Relaxed structures from a DFT study of the Σ49 (853)[-111] symmetric tilt grain boundary in bcc W

They can include metastable forms and reference structures, such as a clean host or a free molecule. Learned potentials proposed many of the starting structures, and made any amorphous part.

One form of the boundary (W90), relaxed in r2SCAN:
90
Lattice="2.7444 0 0 0.9148 18.1123 0 0 0 29.3405" pbc="T T T"
W 1.314 17.131 0.143
W 2.227 5.828 0.589
W 1.31 12.678 0.703
W 2.228 1.418 1.225
W 1.318 8.237 1.486
W 3.142 15.102 1.652
W 1.32 3.785 2.27
W 3.152 10.627 2.403
W 2.238 17.526 2.735
W 0.399 6.18 3.113
W 2.213 13.025 3.188
W 0.427 1.782 3.882
W 2.25 8.617 4.029
W 1.315 15.467 4.153
W 2.287 4.117 4.96
W 1.357 10.964 5.038
W 3.155 17.831 5.349
W 1.288 6.547 5.536
W 3.093 13.363 5.563
W 1.404 2.041 6.616
W 0.463 8.908 6.635
W 2.209 15.666 6.657
W 2.303 6.564 7.896
W 1.371 13.354 7.864
W 1.357 17.86 8.026
W 0.536 4.04 8.43
W 2.362 10.892 8.377
W 2.378 15.433 9.305
W 0.515 8.575 9.435
W 1.429 1.743 9.57
W 1.413 6.133 10.329
W 3.246 12.976 10.252
W 3.264 17.487 10.7
W 1.433 10.591 11.037
W 2.339 3.747 11.157
W 1.45 15.056 11.79
W 2.353 8.194 11.966
W 0.518 1.378 12.214
W 2.351 12.636 12.729
W 0.516 5.784 12.843
W 2.353 17.086 13.291
W 0.52 10.234 13.603
W 1.429 3.389 13.769
W 3.265 14.68 14.332
W 1.43 7.833 14.506
W 2.345 0.981 14.813
W 1.432 12.284 15.259
W 2.349 5.434 15.373
W 1.431 16.694 15.895
W 2.342 9.875 16.156
W 0.517 3.01 16.322
W 2.339 14.328 16.94
W 0.507 7.485 17.073
W 1.421 0.586 17.405
W 3.26 11.933 17.783
W 1.446 5.087 17.858
W 3.232 16.33 18.552
W 1.409 9.495 18.699
W 2.345 2.645 18.823
W 1.372 13.995 19.631
W 2.303 7.148 19.708
W 0.505 0.281 20.019
W 0.567 4.75 20.233
W 2.371 11.565 20.206
W 1.45 2.446 21.328
W 3.196 9.204 21.305
W 2.255 16.071 21.286
W 2.288 4.759 22.534
W 1.356 11.549 22.567
W 2.302 0.252 22.696
W 1.297 7.221 23.047
W 3.123 14.072 23.1
W 1.282 2.679 23.976
W 3.144 9.538 24.105
W 2.23 16.369 24.24
W 0.413 5.136 24.922
W 2.246 11.98 24.999
W 0.395 0.625 25.37
W 2.227 7.522 25.707
W 1.32 14.365 25.828
W 2.209 3.057 26.46
W 1.307 9.918 26.636
W 3.141 16.735 26.884
W 1.309 5.477 27.399
W 3.143 12.328 27.513
W 1.307 1.026 27.962
W 3.139 7.878 28.273
W 2.231 14.723 28.439
W 0.394 3.433 29.002
W 2.229 10.279 29.176

One form of the boundary (W92), relaxed in r2SCAN:
92
Lattice="2.7444 0 0 0.9148 18.1123 0 0 0 29.9819" pbc="T T T"
W 1.639 10.537 0.219
W 3.452 17.409 0.457
W 1.635 6.128 0.783
W 0.714 12.934 1.054
W 1.619 1.647 1.468
W 0.752 8.542 1.823
W 2.54 15.387 1.99
W 0.683 4.042 2.295
W 2.613 10.895 2.881
W 1.625 17.747 3.083
W 2.558 6.492 3.315
W 1.622 13.314 3.45
W 2.565 1.926 4.148
W 1.742 8.861 4.505
W 3.437 15.68 4.539
W 1.496 4.334 4.687
W 2.732 13.378 5.767
W 2.633 17.987 5.837
W 0.824 6.67 5.871
W 1.032 10.916 6.272
W 2.229 4.259 7.04
W 1.154 15.532 7.171
W 1.989 8.665 7.427
W 0.309 1.797 7.634
W 1.953 13.053 8.174
W 2.949 6.306 8.509
W 2.045 17.565 8.643
W 2.902 10.677 9.004
W 1.174 3.845 9.449
W 2.947 15.155 9.692
W 1.109 8.322 10.039
W 2.064 1.451 10.269
W 1.094 12.725 10.667
W 2.045 5.911 11.02
W 1.129 17.178 11.258
W 2.014 10.334 11.618
W 0.231 3.483 11.941
W 2.026 14.774 12.239
W 2.945 7.944 12.614
W 1.13 1.081 12.864
W 2.939 12.362 13.22
W 1.122 5.537 13.538
W 2.958 16.805 13.846
W 1.101 9.959 14.213
W 2.041 3.109 14.47
W 1.121 14.414 14.786
W 2.02 7.576 15.21
W 0.207 0.703 15.448
W 2.024 11.984 15.774
W 2.945 5.178 16.045
W 2.04 16.465 16.459
W 2.908 9.571 16.814
W 1.12 2.725 16.981
W 2.976 14.07 17.286
W 1.046 7.218 17.872
W 2.034 0.365 18.074
W 1.102 11.62 18.306
W 2.038 4.799 18.441
W 1.095 16.186 19.139
W 0.222 2.432 19.53
W 1.917 9.251 19.496
W 2.163 13.779 19.678
W 1.026 0.126 20.828
W 0.927 4.734 20.758
W 2.835 11.442 20.862
W 2.627 7.196 21.263
W 1.43 13.854 22.031
W 2.505 2.581 22.162
W 1.67 9.447 22.418
W 3.351 16.316 22.625
W 1.707 5.059 23.164
W 0.71 11.807 23.5
W 1.614 0.547 23.634
W 0.757 7.436 23.995
W 2.485 14.267 24.44
W 0.712 2.958 24.683
W 2.55 9.79 25.03
W 1.596 16.662 25.26
W 2.565 5.388 25.658
W 1.614 12.202 26.011
W 2.531 0.934 26.249
W 1.646 7.778 26.609
W 3.429 14.629 26.932
W 1.634 3.338 27.23
W 0.715 10.168 27.605
W 2.529 17.031 27.855
W 0.721 5.751 28.21
W 2.537 12.575 28.529
W 0.701 1.307 28.837
W 2.558 8.153 29.204
W 1.618 15.004 29.461
W 2.539 3.698 29.777

One form of the boundary (W92), relaxed in r2SCAN:
92
Lattice="2.7444 0 0 0.9148 18.1123 0 0 0 30.0074" pbc="T T T"
W 1.543 17.033 0.246
W 2.455 5.752 0.576
W 1.534 12.576 0.878
W 2.457 1.309 1.234
W 1.542 8.161 1.544
W 3.354 15.003 1.833
W 1.563 3.701 2.161
W 0.616 10.541 2.531
W 2.459 17.407 2.828
W 0.644 6.136 3.115
W 2.421 12.937 3.39
W 0.651 1.658 3.855
W 2.466 8.556 4.151
W 1.518 15.377 4.36
W 2.514 4.05 4.641
W 1.548 10.885 5.176
W 3.361 17.754 5.459
W 1.556 6.541 5.635
W 3.246 13.273 5.813
W 1.638 1.959 6.528
W 0.662 8.918 6.853
W 2.435 15.681 6.878
W 0.819 4.446 7.011
W 1.332 13.455 8.165
W 2.157 6.662 8.283
W 1.291 17.966 8.283
W 2.222 10.966 8.65
W 2.874 4.173 9.371
W 2.131 15.557 9.56
W 3.063 8.676 9.759
W 1.223 1.78 10.015
W 3.075 13.072 10.546
W 1.187 6.287 10.818
W 3.05 17.572 11.036
W 1.232 10.684 11.347
W 2.088 3.84 11.794
W 1.224 15.155 12.078
W 2.133 8.314 12.372
W 0.285 1.444 12.659
W 2.141 12.724 13.03
W 3.028 5.906 13.348
W 2.125 17.178 13.646
W 3.041 10.329 13.961
W 1.203 3.481 14.306
W 3.035 14.774 14.616
W 1.214 7.936 14.943
W 2.117 1.079 15.25
W 1.204 12.36 15.58
W 2.125 5.536 15.882
W 1.202 16.804 16.238
W 2.117 9.951 16.548
W 0.305 3.109 16.837
W 2.096 14.412 17.164
W 3.043 7.572 17.535
W 1.2 0.705 17.832
W 3.015 11.977 18.119
W 1.238 5.176 18.394
W 3.008 16.454 18.858
W 1.193 9.556 19.154
W 2.141 2.736 19.364
W 1.146 14.062 19.645
W 2.111 7.227 20.18
W 0.298 0.358 20.463
W 2.104 11.571 20.639
W 0.414 4.839 20.817
W 2.022 16.153 21.532
W 1.224 2.431 21.882
W 2.997 9.195 21.857
W 2.84 13.667 22.015
W 2.327 4.657 23.169
W 2.368 0.146 23.286
W 1.502 11.45 23.287
W 1.438 7.146 23.654
W 0.786 13.939 24.374
W 1.528 2.556 24.564
W 0.596 9.436 24.763
W 2.436 16.332 25.019
W 0.585 5.041 25.55
W 2.472 11.825 25.822
W 0.609 0.54 26.04
W 2.427 7.428 26.351
W 1.571 14.272 26.797
W 2.435 2.957 27.082
W 1.526 9.799 27.376
W 3.375 16.669 27.662
W 1.518 5.388 28.034
W 0.631 12.206 28.352
W 1.535 0.934 28.65
W 0.618 7.783 28.965
W 2.456 14.632 29.31
W 0.625 3.339 29.62
W 2.446 10.176 29.946

One form of the boundary (W182), relaxed in r2SCAN:
182
Lattice="5.4888 0 0 0.9148 18.1123 0 0 0 29.7277" pbc="T T T"
W 1.382 10.45 0.221
W 4.125 10.45 0.217
W 3.21 17.29 0.503
W 5.954 17.297 0.497
W 4.118 6.034 0.749
W 1.371 6.035 0.752
W 3.216 12.83 1.149
W 5.972 12.831 1.18
W 1.382 1.56 1.467
W 4.122 1.563 1.466
W 0.474 8.448 1.791
W 3.22 8.449 1.791
W 2.301 15.255 2.088
W 5.05 15.26 2.069
W 0.445 3.96 2.291
W 3.187 3.959 2.294
W 2.32 10.809 2.867
W 5.07 10.794 2.85
W 1.397 17.679 3.079
W 4.134 17.663 3.09
W 2.291 6.408 3.261
W 5.035 6.409 3.267
W 4.099 13.186 3.624
W 1.439 13.177 3.741
W 2.328 1.894 4.122
W 5.067 1.904 4.114
W 1.398 8.782 4.428
W 4.132 8.801 4.436
W 5.973 15.657 4.543
W 3.205 15.588 4.597
W 1.31 4.299 4.686
W 4.055 4.3 4.685
W 0.603 11.1 5.575
W 3.322 11.135 5.685
W 2.345 17.969 5.73
W 5.097 17.968 5.748
W 0.445 6.637 5.774
W 3.192 6.639 5.775
W 5.125 13.597 5.857
W 2.28 4.334 7.006
W 5.026 4.33 7.008
W 1.333 15.621 7.09
W 4.066 15.731 7.09
W 2.275 8.852 7.166
W 5.022 8.857 7.165
W 0.505 1.84 7.502
W 3.248 1.844 7.506
W 2.273 13.105 7.761
W 4.946 13.129 8.188
W 0.471 6.411 8.447
W 3.216 6.416 8.442
W 2.288 17.65 8.602
W 5.049 17.669 8.626
W 3.197 10.802 8.809
W 5.97 10.768 8.853
W 1.369 3.941 9.397
W 4.115 3.941 9.396
W 3.174 15.225 9.591
W 5.943 15.246 9.595
W 1.381 8.441 9.886
W 4.121 8.445 9.884
W 2.29 1.551 10.197
W 5.037 1.554 10.198
W 1.382 12.813 10.496
W 4.084 12.813 10.547
W 2.3 6.02 10.942
W 5.043 6.022 10.938
W 1.381 17.279 11.189
W 4.121 17.274 11.18
W 2.285 10.432 11.468
W 5.027 10.431 11.469
W 0.463 3.592 11.88
W 3.206 3.591 11.879
W 2.28 14.868 12.119
W 5.028 14.867 12.128
W 0.458 8.044 12.486
W 3.202 8.046 12.486
W 1.371 1.189 12.786
W 4.115 1.191 12.791
W 3.193 12.453 13.084
W 5.942 12.456 13.064
W 1.365 5.64 13.473
W 4.114 5.639 13.473
W 3.201 16.903 13.743
W 5.945 16.907 13.743
W 1.361 10.051 14.06
W 4.11 10.051 14.064
W 2.282 3.231 14.415
W 5.026 3.228 14.418
W 1.371 14.507 14.658
W 4.117 14.507 14.655
W 2.279 7.662 15.08
W 5.022 7.663 15.085
W 0.45 0.815 15.361
W 3.194 0.823 15.366
W 2.285 12.079 15.612
W 5.033 12.078 15.616
W 0.431 5.281 16.043
W 3.187 5.282 16.013
W 2.282 16.549 16.33
W 5.022 16.553 16.331
W 3.183 9.663 16.655
W 5.929 9.664 16.655
W 1.354 2.853 16.933
W 4.103 2.858 16.952
W 3.216 14.153 17.158
W 5.959 14.152 17.155
W 1.333 7.318 17.714
W 4.084 7.303 17.731
W 5.007 0.433 17.943
W 2.27 0.449 17.953
W 1.369 11.703 18.131
W 4.112 11.705 18.124
W 2.304 4.926 18.487
W 4.965 4.935 18.605
W 1.337 16.208 18.978
W 4.076 16.218 18.986
W 2.272 9.311 19.3
W 5.006 9.33 19.292
W 0.43 2.455 19.407
W 3.199 2.525 19.461
W 2.349 13.812 19.549
W 5.093 13.814 19.549
W 5.801 7.012 20.439
W 3.082 6.977 20.549
W 1.307 0.145 20.612
W 4.058 0.144 20.594
W 3.211 11.474 20.638
W 5.959 11.475 20.638
W 1.279 4.516 20.721
W 1.378 13.782 21.871
W 4.124 13.778 21.87
W 2.338 2.382 21.954
W 5.07 2.491 21.954
W 1.382 9.255 22.029
W 4.129 9.26 22.03
W 3.156 16.268 22.369
W 5.898 16.272 22.366
W 4.13 5.007 22.625
W 1.458 4.983 23.051
W 3.187 11.696 23.306
W 5.933 11.701 23.31
W 1.355 0.443 23.49
W 4.116 0.462 23.466
W 0.434 7.344 23.717
W 3.206 7.311 23.673
W 2.289 14.171 24.26
W 5.034 14.171 24.261
W 0.461 2.866 24.459
W 3.23 2.888 24.455
W 2.282 9.667 24.747
W 5.023 9.671 24.75
W 1.367 16.559 25.062
W 4.114 16.562 25.06
W 2.32 5.299 25.411
W 5.021 5.299 25.36
W 1.361 12.091 25.802
W 4.104 12.092 25.806
W 2.283 0.839 26.044
W 5.022 0.833 26.053
W 1.376 7.681 26.333
W 4.119 7.68 26.331
W 3.198 14.521 26.743
W 5.941 14.52 26.743
W 1.376 3.245 26.992
W 4.124 3.245 26.983
W 5.945 10.069 27.35
W 3.201 10.066 27.35
W 2.289 16.922 27.655
W 5.032 16.923 27.65
W 0.461 5.656 27.928
W 3.211 5.659 27.948
W 2.29 12.473 28.337
W 5.039 12.472 28.337
W 0.459 1.205 28.607
W 3.203 1.209 28.607
W 2.294 8.061 28.928
W 5.042 8.061 28.924
W 1.378 14.884 29.281
W 4.122 14.881 29.279
W 2.286 3.605 29.519
W 5.033 3.605 29.522

The cleaved cell (W90), relaxed in r2SCAN:
90
Lattice="2.7444 0 0 0.9148 18.1123 0 0 0 42.3405" pbc="T T F"
W 3.149 15.706 6.698
W 2.232 2.054 7.27
W 1.343 13.369 7.557
W 2.242 6.518 7.881
W 1.372 17.793 8.067
W 2.312 11.005 8.463
W 0.469 4.138 8.65
W 2.312 15.395 9.08
W 0.505 8.609 9.274
W 1.422 1.725 9.651
W 3.225 13.007 10.025
W 1.43 6.185 10.255
W 3.24 17.435 10.642
W 1.429 10.608 10.95
W 2.329 3.766 11.213
W 1.398 15.033 11.66
W 2.333 8.218 11.86
W 0.48 1.343 12.231
W 2.31 12.639 12.593
W 0.486 5.813 12.819
W 2.307 17.051 13.229
W 3.236 10.246 13.519
W 1.394 3.391 13.761
W 3.234 14.664 14.223
W 1.396 7.855 14.433
W 2.315 0.961 14.775
W 1.399 12.289 15.15
W 2.323 5.449 15.323
W 1.398 16.675 15.817
W 2.312 9.887 16.07
W 0.486 3.007 16.275
W 2.306 14.316 16.849
W 0.48 7.495 16.998
W 1.388 0.569 17.351
W 3.224 11.929 17.695
W 1.417 5.094 17.799
W 3.195 16.316 18.479
W 1.375 9.497 18.622
W 2.308 2.638 18.765
W 1.337 13.986 19.549
W 2.268 7.151 19.642
W 0.471 0.266 19.955
W 2.34 11.567 20.128
W 0.543 4.749 20.168
W 3.16 9.21 21.228
W 2.225 16.055 21.214
W 1.411 2.436 21.253
W 2.271 4.749 22.465
W 1.352 11.544 22.497
W 2.284 0.238 22.629
W 1.288 7.222 22.959
W 3.113 14.061 23.037
W 1.299 2.662 23.898
W 3.146 9.54 24.03
W 2.233 16.35 24.175
W 0.411 5.132 24.836
W 2.243 11.983 24.937
W 0.402 0.602 25.297
W 2.225 7.526 25.614
W 1.319 14.355 25.786
W 2.216 3.044 26.366
W 1.305 9.931 26.567
W 3.145 16.711 26.828
W 1.313 5.484 27.3
W 3.146 12.335 27.472
W 1.308 1 27.873
W 0.399 7.894 28.175
W 2.227 14.711 28.415
W 0.407 3.419 28.875
W 2.22 10.298 29.103
W 1.316 17.094 29.411
W 2.221 5.841 29.809
W 1.314 12.691 30.028
W 2.248 1.389 30.454
W 1.309 8.258 30.706
W 3.163 15.079 31.022
W 1.342 3.795 31.42
W 3.156 10.664 31.674
W 2.26 17.479 32.01
W 0.392 6.213 32.351
W 2.255 13.055 32.622
W 0.415 1.79 33.044
W 2.224 8.618 33.268
W 1.302 15.447 33.602
W 2.228 4.201 33.895
W 1.286 11.023 34.24
W 3.069 17.802 34.397
W 1.254 6.591 34.804
W 3.065 13.393 35.009
W 3.065 8.946 35.642

The cleaved cell (W90), relaxed in r2SCAN:
90
Lattice="2.7444 0 0 0.9148 18.1123 0 0 0 42.3405" pbc="T T F"
W 3.13 15.736 7.018
W 1.303 8.926 7.305
W 2.231 2.057 7.595
W 1.335 13.379 7.88
W 2.254 6.556 8.15
W 1.368 17.81 8.396
W 2.326 11 8.693
W 0.51 4.154 8.955
W 2.31 15.408 9.394
W 0.483 8.595 9.674
W 1.419 1.74 9.977
W 3.238 13.015 10.342
W 1.415 6.18 10.6
W 3.237 17.44 10.971
W 1.413 10.623 11.285
W 2.328 3.769 11.543
W 1.389 15.037 11.98
W 2.303 8.221 12.241
W 0.477 1.35 12.556
W 2.306 12.647 12.924
W 0.48 5.809 13.154
W 2.303 17.057 13.558
W 3.219 10.259 13.859
W 1.391 3.391 14.093
W 3.225 14.67 14.547
W 1.394 7.856 14.776
W 2.31 0.963 15.103
W 1.393 12.295 15.486
W 2.319 5.451 15.663
W 1.393 16.678 16.147
W 2.305 9.89 16.409
W 0.483 3.006 16.611
W 2.299 14.32 17.178
W 0.471 7.496 17.343
W 1.383 0.57 17.682
W 3.219 11.933 18.031
W 1.413 5.092 18.136
W 3.19 16.318 18.811
W 1.369 9.502 18.963
W 2.304 2.636 19.101
W 1.332 13.988 19.877
W 2.267 7.15 19.977
W 0.466 0.266 20.288
W 0.534 4.748 20.504
W 2.333 11.57 20.468
W 2.219 16.051 21.546
W 1.408 2.435 21.59
W 3.158 9.209 21.566
W 2.261 4.75 22.801
W 1.336 11.539 22.838
W 2.275 0.234 22.96
W 1.269 7.221 23.301
W 3.099 14.056 23.375
W 1.278 2.663 24.232
W 3.127 9.534 24.375
W 2.215 16.347 24.509
W 0.395 5.132 25.176
W 2.225 11.976 25.279
W 0.385 0.601 25.628
W 2.212 7.525 25.966
W 1.304 14.351 26.119
W 2.199 3.043 26.702
W 1.289 9.925 26.911
W 3.128 16.71 27.161
W 1.295 5.482 27.642
W 3.127 12.329 27.812
W 1.292 0.997 28.203
W 3.122 7.891 28.525
W 2.212 14.706 28.743
W 0.384 3.419 29.207
W 2.209 10.288 29.447
W 1.298 17.09 29.742
W 2.206 5.846 30.145
W 1.295 12.686 30.362
W 2.233 1.385 30.78
W 1.317 8.257 31.093
W 3.147 15.078 31.348
W 1.32 3.797 31.758
W 3.142 10.652 32.018
W 2.243 17.477 32.339
W 0.387 6.219 32.699
W 2.216 13.049 32.944
W 0.414 1.774 33.377
W 2.231 8.631 33.68
W 1.275 15.442 33.926
W 2.165 4.173 34.206
W 1.239 11.023 34.473
W 3.053 17.793 34.728
W 1.211 6.546 35.064
W 3.035 13.383 35.323
